Relaxed structures: Sn3O4

In Sn3O4, every Sn atom was replaced by Si or Pb. Each began in the structure of Sn3O4, and the atoms and the lattice relaxed within its symmetry.

Sn3O4 (P21/c), relaxed in rVV10 (our DFT code):
{"group": "P2_1/c", "cell": {"a": 8.302, "b": 4.963, "c": 5.874, "beta": 95.04}, "sites": [["O", "4e", 0.0955, 0.1974, 0.7245], ["O", "4e", 0.2331, 0.6729, 0.5049], ["Sn", "2a", 0, 0, 0], ["Sn", "4e", 0.3242, 0.0016, 0.7053]]}

Sn3O4 (P21/c), relaxed in LDA (SIESTA):
{"group": "P2_1/c", "cell": {"a": 7.959, "b": 4.867, "c": 5.773, "beta": 95.4}, "sites": [["O", "4e", 0.0977, 0.1954, 0.7232], ["O", "4e", 0.2429, 0.6667, 0.5063], ["Sn", "2a", 0, 0, 0], ["Sn", "4e", 0.3358, 0.006, 0.7021]]}

Si3O4 (P21/c), relaxed in rVV10 (our DFT code):
{"group": "P2_1/c", "cell": {"a": 6.631, "b": 4.214, "c": 5.145, "beta": 90.78}, "sites": [["O", "4e", 0.106, 0.2011, 0.728], ["O", "4e", 0.24, 0.6939, 0.4932], ["Si", "2a", 0, 0, 0], ["Si", "4e", 0.3498, 0.5213, 0.2059]]}

Si3O4 (P21/c), relaxed in r2SCAN+rVV10 (our DFT code):
{"group": "P2_1/c", "cell": {"a": 6.43, "b": 4.106, "c": 5.06, "beta": 90.27}, "sites": [["O", "4e", 0.1097, 0.7011, 0.7761], ["O", "4e", 0.2419, 0.1968, 0.0111], ["Si", "2a", 0, 0, 0], ["Si", "4e", 0.358, 0.0272, 0.2973]]}

Pb3O4 (P21/c), relaxed in rVV10 (our DFT code):
{"group": "P2_1/c", "cell": {"a": 8.353, "b": 5.325, "c": 6.041, "beta": 97.37}, "sites": [["O", "4e", 0.0857, 0.1697, 0.704], ["O", "4e", 0.2582, 0.6323, 0.53], ["Pb", "2a", 0, 0, 0], ["Pb", "4e", 0.3304, 0.0014, 0.6969]]}

Pb3O4 (P21/c), relaxed in LDA (CP2K):
{"group": "P2_1/c", "cell": {"a": 8.213, "b": 5.083, "c": 5.867, "beta": 96.48}, "sites": [["O", "4e", 0.0896, 0.1787, 0.7111], ["O", "4e", 0.248, 0.6443, 0.5201], ["Pb", "2a", 0, 0, 0], ["Pb", "4e", 0.3268, 0.0015, 0.698]]}

Pb3O4 (P21/c), held on the lattice of Sn3O4, relaxed in rVV10 (our DFT code):
{"group": "P2_1/c", "cell": {"a": 8.302, "b": 4.963, "c": 5.874, "beta": 95.03}, "sites": [["O", "4e", 0.0837, 0.1366, 0.6815], ["O", "4e", 0.2676, 0.609, 0.5451], ["Pb", "2a", 0, 0, 0], ["Pb", "4e", 0.3414, 0.0127, 0.6949]]}

Pb3O4 (P21/c), held on the lattice of Sn3O4, relaxed in r2SCAN+rVV10 (our DFT code):
{"group": "P2_1/c", "cell": {"a": 8.157, "b": 4.846, "c": 5.75, "beta": 94.92}, "sites": [["O", "4e", 0.0856, 0.1398, 0.6836], ["O", "4e", 0.2637, 0.6177, 0.542], ["Pb", "2a", 0, 0, 0], ["Pb", "4e", 0.3424, 0.0146, 0.6978]]}
